Relaxed surfaces of CdV2P2O10 (P21/c)

Miller indices refer to the conventional cell with roughly a = 5.2 Å, b = 8.0 Å, c = 17.2 Å, beta = 92.7°. A slab's termination, or an adsorbate's site, needn't be the most stable one. Unless it was free, the lattice is the bulk crystal's, which may come from another functional.

A (10-2) slab (8 Cd, 80 O, 16 P and 16 V atoms, net moment 16 μB), relaxed in r2SCAN+U with the first 48 atoms held:
120
Lattice="7.9634 0 0 0 19.6549 0 0 0 23.7669" pbc="T T F"
O 7.877 4.324 8.929
O 4.068 14.152 8.929
P 5.831 1.379 9.142
P 6.114 11.206 9.142
P 3.481 7.959 9.293
P 0.5 17.786 9.293
Cd 1.783 5.421 9.401
O 1.953 7.71 9.372
Cd 2.199 15.248 9.401
O 2.029 17.538 9.372
V 0.264 8.802 9.514
V 3.717 18.63 9.514
O 4.144 6.706 9.867
O 7.801 16.533 9.867
O 5.126 0.291 10.008
O 3.92 9.216 10.042
O 6.819 10.119 10.008
O 0.062 19.044 10.042
O 6.872 2.004 10.12
O 5.074 11.831 10.12
V 1.002 1.098 10.54
V 2.98 10.925 10.54
O 5.535 4.634 10.562
O 6.41 14.462 10.562
O 2.428 0.376 10.702
V 6.961 3.912 10.724
O 1.554 10.204 10.702
V 4.984 13.74 10.724
O 1.092 3.007 11.145
O 2.89 12.834 11.145
O 7.901 5.622 11.222
O 4.044 15.449 11.222
O 2.838 4.719 11.256
O 1.144 14.547 11.256
O 0.162 8.132 11.398
O 3.82 17.96 11.398
V 4.246 6.036 11.75
V 7.699 15.863 11.75
O 5.934 7.128 11.892
Cd 5.765 9.417 11.863
O 6.011 16.955 11.892
Cd 6.181 19.245 11.863
P 7.463 6.879 11.971
P 4.482 16.707 11.971
P 2.132 3.632 12.122
P 1.85 13.459 12.122
O 0.087 0.686 12.335
O 3.895 10.514 12.335
O 6.584 1.314 5.043
O 5.358 11.147 5.042
V 7.488 1.395 6.33
V 4.456 11.225 6.329
O 1.236 0.599 6.396
O 2.746 10.426 6.397
O 7.889 3.257 6.632
O 4.048 13.086 6.631
O 3.078 2.158 6.799
O 0.905 11.986 6.799
O 7.636 5.812 6.917
O 4.312 15.64 6.919
O 5.775 4.358 7.423
P 7.345 4.426 7.441
O 6.167 14.178 7.417
P 4.599 14.252 7.441
P 2.202 1.059 7.5
V 4.079 3.474 7.525
P 1.78 10.887 7.501
V 7.865 13.301 7.526
Cd 5.692 6.764 7.644
Cd 6.254 16.591 7.645
O 3.966 7.998 7.834
O 0.016 17.826 7.834
O 6.42 0.865 7.855
O 3.15 4.759 7.895
O 5.525 10.695 7.854
O 0.828 14.589 7.897
O 0.842 9.793 7.965
O 3.14 19.62 7.964
O 1.402 1.66 8.662
O 2.58 11.488 8.663
O 4.729 2.43 8.91
O 7.194 7.716 8.918
O 7.217 12.257 8.912
O 4.752 17.545 8.918
O 3.212 7.122 12.344
O 0.77 16.95 12.345
O 3.236 2.581 12.351
O 0.744 12.411 12.35
O 6.561 3.349 12.602
O 5.383 13.179 12.602
O 4.824 5.046 13.299
O 7.123 14.873 13.299
O 4.812 0.25 13.369
O 1.544 4.143 13.41
O 7.949 6.841 13.43
O 7.141 10.078 13.361
O 2.439 13.967 13.411
O 3.997 16.667 13.43
Cd 1.712 8.073 13.622
Cd 2.271 17.9 13.621
V 3.885 1.537 13.737
V 0.099 11.366 13.738
P 0.619 0.586 13.823
O 2.188 0.658 13.842
P 5.761 3.951 13.763
P 3.366 10.416 13.824
P 6.185 13.779 13.764
O 1.8 10.506 13.856
O 3.643 9.024 14.344
O 0.331 18.854 14.346
O 4.885 2.853 14.465
O 7.058 12.681 14.466
O 0.072 1.753 14.633
O 3.931 11.576 14.634
V 0.474 3.615 14.935
O 6.727 4.412 14.868
V 3.512 13.436 14.934
O 5.218 14.241 14.868
O 1.375 3.697 16.223
O 2.612 13.507 16.223

A (10-2) slab with O2H added as an adsorbate (8 Cd, 1 H, 82 O, 16 P and 16 V atoms, net moment 15 μB), relaxed in r2SCAN+U with the first 36 atoms held:
123
Lattice="7.9634 0 0 0 19.6549 0 0 0 23.7669" pbc="T T F"
O 6.584 1.314 5.044
O 5.358 11.147 5.043
V 7.488 1.395 6.33
V 4.456 11.225 6.33
O 1.236 0.599 6.397
O 2.746 10.426 6.398
O 7.889 3.257 6.633
O 4.048 13.086 6.632
O 3.078 2.158 6.8
O 0.905 11.986 6.8
O 7.636 5.812 6.918
O 4.312 15.64 6.92
O 5.775 4.358 7.424
P 7.345 4.426 7.442
O 6.167 14.178 7.418
P 4.599 14.252 7.442
P 2.202 1.059 7.501
V 4.079 3.474 7.525
P 1.78 10.887 7.502
V 7.865 13.301 7.527
Cd 5.692 6.764 7.645
Cd 6.254 16.591 7.646
O 3.966 7.998 7.835
O 0.016 17.826 7.835
O 6.42 0.865 7.856
O 3.15 4.759 7.896
O 5.525 10.695 7.855
O 0.828 14.589 7.898
O 0.842 9.793 7.966
O 3.14 19.62 7.965
O 1.402 1.66 8.663
O 2.58 11.488 8.664
O 4.729 2.43 8.911
O 7.194 7.716 8.919
O 7.217 12.257 8.913
O 4.752 17.545 8.919
O 7.851 4.283 8.897
O 4.107 14.165 8.926
P 5.826 1.374 9.181
Cd 1.639 5.581 9.248
P 6.111 11.207 9.177
P 3.542 8.002 9.28
P 0.468 17.772 9.278
O 2.022 7.732 9.409
O 1.99 17.503 9.36
Cd 2.261 15.275 9.5
V 3.702 18.607 9.538
V 0.263 8.803 9.562
O 4.368 6.873 9.926
O 5.216 0.226 10.003
O 3.856 9.314 10.044
O 6.71 10.052 10.006
O 7.692 16.601 9.954
O 6.912 2.006 10.122
O 5.017 11.841 10.092
O 0.131 19.078 10.061
V 1.081 1.134 10.495
V 2.841 10.965 10.53
O 5.651 4.604 10.602
O 1.394 10.27 10.598
O 6.342 14.518 10.623
O 2.514 0.423 10.657
V 7.114 3.948 10.708
V 4.92 13.756 10.741
O 1.313 3.068 10.919
O 2.989 4.894 10.974
O 0.099 5.644 11.012
O 2.727 12.889 11.038
O 3.906 15.389 11.305
O 1.131 14.741 11.438
O 3.602 17.916 11.373
O 0.325 8.106 11.467
P 2.505 3.642 11.729
V 4.439 6.046 11.7
O 3.665 2.636 11.771
Cd 5.263 9.144 11.79
V 7.495 15.886 11.829
Cd 6.665 18.98 11.802
P 7.692 6.806 11.97
O 6.155 7.009 11.996
O 5.763 16.901 12.03
O 0.515 12.445 12.113
P 1.699 13.442 12.09
P 4.226 16.705 12.075
O 0.358 0.924 12.402
O 3.503 7.158 12.452
O 3.388 10.42 12.468
O 5.329 13.019 12.493
O 0.334 17.17 12.5
O 7.009 3.716 12.69
O 5.189 0.207 13.051
O 2.05 4 13.118
V 4.145 1.46 13.157
O 4.847 4.94 13.233
O 6.522 10.127 13.158
V 7.685 11.275 13.327
O 6.933 14.806 13.301
O 0.257 6.405 13.363
O 2.356 13.643 13.417
O 3.65 16.694 13.49
O 2.499 0.942 13.711
P 6.013 13.658 13.712
P 5.878 3.958 13.762
O 1.241 10.382 13.836
Cd 1.998 17.963 13.753
P 0.919 1.038 13.862
P 2.79 10.309 13.903
O 5.142 2.669 14.164
Cd 2.139 7.152 14.24
V 0.57 4.346 14.31
O 6.889 12.58 14.405
O 0.542 2.324 14.571
O 3.154 8.989 14.56
O 0.589 19.391 14.583
O 4.931 14.157 14.687
O 3.279 11.481 14.758
O 6.695 4.451 14.952
V 3.347 13.302 15.215
O 1.446 5.255 15.34
O 2.257 14.175 15.927
O 5.136 11.954 16.739
O 4.035 12.824 16.823
H 5.271 11.763 17.678

A (10-2) slab with O2H added as an adsorbate (8 Cd, 1 H, 82 O, 16 P and 16 V atoms, net moment 15 μB), relaxed in r2SCAN+U with the first 36 atoms held:
123
Lattice="7.9634 0 0 0 19.6549 0 0 0 23.7669" pbc="T T F"
O 6.584 1.314 5.044
O 5.358 11.147 5.043
V 7.488 1.395 6.33
V 4.456 11.225 6.33
O 1.236 0.599 6.397
O 2.746 10.426 6.398
O 7.889 3.257 6.633
O 4.048 13.086 6.632
O 3.078 2.158 6.8
O 0.905 11.986 6.8
O 7.636 5.812 6.918
O 4.312 15.64 6.92
O 5.775 4.358 7.424
P 7.345 4.426 7.442
O 6.167 14.178 7.418
P 4.599 14.252 7.442
P 2.202 1.059 7.501
V 4.079 3.474 7.525
P 1.78 10.887 7.502
V 7.865 13.301 7.527
Cd 5.692 6.764 7.645
Cd 6.254 16.591 7.646
O 3.966 7.998 7.835
O 0.016 17.826 7.835
O 6.42 0.865 7.856
O 3.15 4.759 7.896
O 5.525 10.695 7.855
O 0.828 14.589 7.898
O 0.842 9.793 7.966
O 3.14 19.62 7.965
O 1.402 1.66 8.663
O 2.58 11.488 8.664
O 4.729 2.43 8.911
O 7.194 7.716 8.919
O 7.217 12.257 8.913
O 4.752 17.545 8.919
O 7.852 4.283 8.896
O 4.107 14.165 8.926
P 5.827 1.374 9.181
Cd 1.639 5.582 9.248
P 6.11 11.208 9.177
P 3.542 8.002 9.28
P 0.467 17.772 9.278
O 2.022 7.732 9.409
O 1.99 17.504 9.361
Cd 2.262 15.275 9.499
V 3.702 18.607 9.539
V 0.263 8.804 9.562
O 4.369 6.874 9.927
O 5.217 0.226 10.003
O 3.856 9.314 10.043
O 6.71 10.052 10.006
O 7.691 16.601 9.954
O 6.912 2.006 10.122
O 5.017 11.841 10.091
O 0.13 19.078 10.061
V 1.081 1.134 10.495
V 2.841 10.965 10.53
O 5.652 4.603 10.602
O 1.394 10.27 10.597
O 6.342 14.519 10.623
O 2.513 0.422 10.656
V 7.115 3.948 10.708
V 4.92 13.756 10.741
O 1.314 3.068 10.918
O 2.99 4.893 10.974
O 0.101 5.644 11.013
O 2.729 12.889 11.041
O 3.905 15.39 11.305
O 1.128 14.739 11.434
O 3.605 17.917 11.373
O 0.324 8.107 11.465
P 2.506 3.64 11.729
V 4.439 6.046 11.701
O 3.665 2.634 11.772
Cd 5.267 9.143 11.787
V 7.496 15.885 11.828
Cd 6.665 18.978 11.802
P 7.693 6.806 11.97
O 6.156 7.008 11.998
O 5.763 16.899 12.034
O 0.52 12.442 12.122
P 1.699 13.443 12.091
P 4.225 16.704 12.075
O 0.357 0.927 12.401
O 3.502 7.156 12.452
O 3.39 10.418 12.466
O 5.33 13.019 12.493
O 0.334 17.17 12.498
O 7.011 3.717 12.69
O 5.189 0.207 13.049
O 2.051 3.998 13.118
V 4.146 1.46 13.159
O 4.847 4.938 13.233
O 6.516 10.133 13.159
V 7.69 11.268 13.333
O 6.94 14.802 13.298
O 0.262 6.407 13.362
O 2.356 13.655 13.417
O 3.648 16.694 13.49
O 2.499 0.941 13.71
P 6.017 13.656 13.71
P 5.879 3.958 13.762
O 1.239 10.359 13.827
Cd 1.997 17.962 13.755
P 0.919 1.039 13.861
P 2.791 10.308 13.9
O 5.145 2.669 14.166
Cd 2.143 7.157 14.244
V 0.573 4.347 14.309
O 6.888 12.577 14.406
O 0.543 2.325 14.572
O 3.165 8.992 14.562
O 0.588 19.392 14.582
O 4.936 14.159 14.685
O 3.26 11.489 14.75
O 6.697 4.453 14.951
V 3.349 13.313 15.209
O 1.448 5.258 15.338
O 2.278 14.207 15.923
O 5.1 11.912 16.737
O 4.027 12.817 16.815
H 5.206 11.696 17.674

A (10-2) slab with OH added as an adsorbate (8 Cd, 1 H, 81 O, 16 P and 16 V atoms, net moment 15 μB), relaxed in r2SCAN+U with the first 36 atoms held:
122
Lattice="7.9634 0 0 0 19.6549 0 0 0 23.7669" pbc="T T F"
O 6.584 1.314 5.044
O 5.358 11.147 5.043
V 7.488 1.395 6.33
V 4.456 11.225 6.33
O 1.236 0.599 6.397
O 2.746 10.426 6.398
O 7.889 3.257 6.633
O 4.048 13.086 6.632
O 3.078 2.158 6.8
O 0.905 11.986 6.8
O 7.636 5.812 6.918
O 4.312 15.64 6.92
O 5.775 4.358 7.424
P 7.345 4.426 7.442
O 6.167 14.178 7.418
P 4.599 14.252 7.442
P 2.202 1.059 7.501
V 4.079 3.474 7.525
P 1.78 10.887 7.502
V 7.865 13.301 7.527
Cd 5.692 6.764 7.645
Cd 6.254 16.591 7.646
O 3.966 7.998 7.835
O 0.016 17.826 7.835
O 6.42 0.865 7.856
O 3.15 4.759 7.896
O 5.525 10.695 7.855
O 0.828 14.589 7.898
O 0.842 9.793 7.966
O 3.14 19.62 7.965
O 1.402 1.66 8.663
O 2.58 11.488 8.664
O 4.729 2.43 8.911
O 7.194 7.716 8.919
O 7.217 12.257 8.913
O 4.752 17.545 8.919
O 7.859 4.316 8.917
O 4.111 14.142 8.919
P 5.828 1.381 9.171
P 6.124 11.199 9.173
P 3.525 7.938 9.274
P 0.431 17.785 9.282
O 2.002 7.674 9.384
Cd 2.325 15.339 9.368
O 1.959 17.523 9.41
Cd 1.725 5.459 9.453
V 0.287 8.781 9.537
V 3.69 18.607 9.546
O 4.281 6.745 9.895
O 7.614 16.609 9.899
O 5.201 0.238 10.004
O 6.742 10.051 9.997
O 0.069 19.079 10.044
O 6.922 2.007 10.09
O 3.874 9.231 10.061
O 5.03 11.813 10.104
V 1.049 1.094 10.503
V 2.909 10.935 10.503
O 2.487 0.387 10.619
O 5.655 4.641 10.591
O 1.468 10.232 10.624
O 6.339 14.458 10.586
V 7.086 3.92 10.741
V 4.91 13.733 10.745
O 2.753 12.86 11.029
O 1.272 2.992 11.141
O 1.079 14.68 11.147
O 3.014 4.718 11.211
O 0.111 5.586 11.234
O 3.93 15.399 11.228
O 0.351 8.103 11.41
O 3.677 17.917 11.424
V 4.447 6.003 11.736
V 7.535 15.859 11.731
Cd 5.367 9.172 11.764
Cd 6.428 19.021 11.763
P 1.609 13.445 11.907
P 7.682 6.858 12.038
O 6.145 7.045 11.954
O 0.468 12.414 11.962
O 5.817 16.878 12.049
P 2.38 3.587 12.063
P 4.277 16.658 12.059
O 0.173 0.704 12.326
O 3.433 2.53 12.402
O 3.517 7.18 12.392
O 3.602 10.557 12.386
O 0.496 17.041 12.37
O 6.778 3.345 12.574
O 5.257 13.138 12.572
O 6.725 10.063 13.14
O 5.017 0.28 13.245
O 7.094 14.751 13.226
O 1.786 4.196 13.323
O 4.961 4.965 13.266
V 7.852 11.242 13.294
O 2.12 13.818 13.277
O 2.363 0.453 13.449
O 0.211 6.769 13.483
O 3.725 16.514 13.482
P 0.829 0.634 13.741
P 5.919 3.879 13.724
Cd 1.934 7.919 13.749
P 6.143 13.668 13.722
V 3.991 1.362 13.839
O 1.512 10.537 13.793
Cd 2.042 17.73 13.782
P 3.093 10.558 13.862
O 6.995 12.522 14.329
O 5.081 2.745 14.358
O 0.417 19.012 14.448
O 0.565 1.888 14.546
O 3.443 9.22 14.5
O 3.576 11.758 14.64
V 3.373 13.688 14.75
V 0.7 3.777 14.838
O 6.861 4.361 14.841
O 5.209 14.19 14.817
O 3.758 0.945 15.547
H 3.466 1.647 16.147
O 1.58 3.967 16.133
O 2.585 14.023 16.062
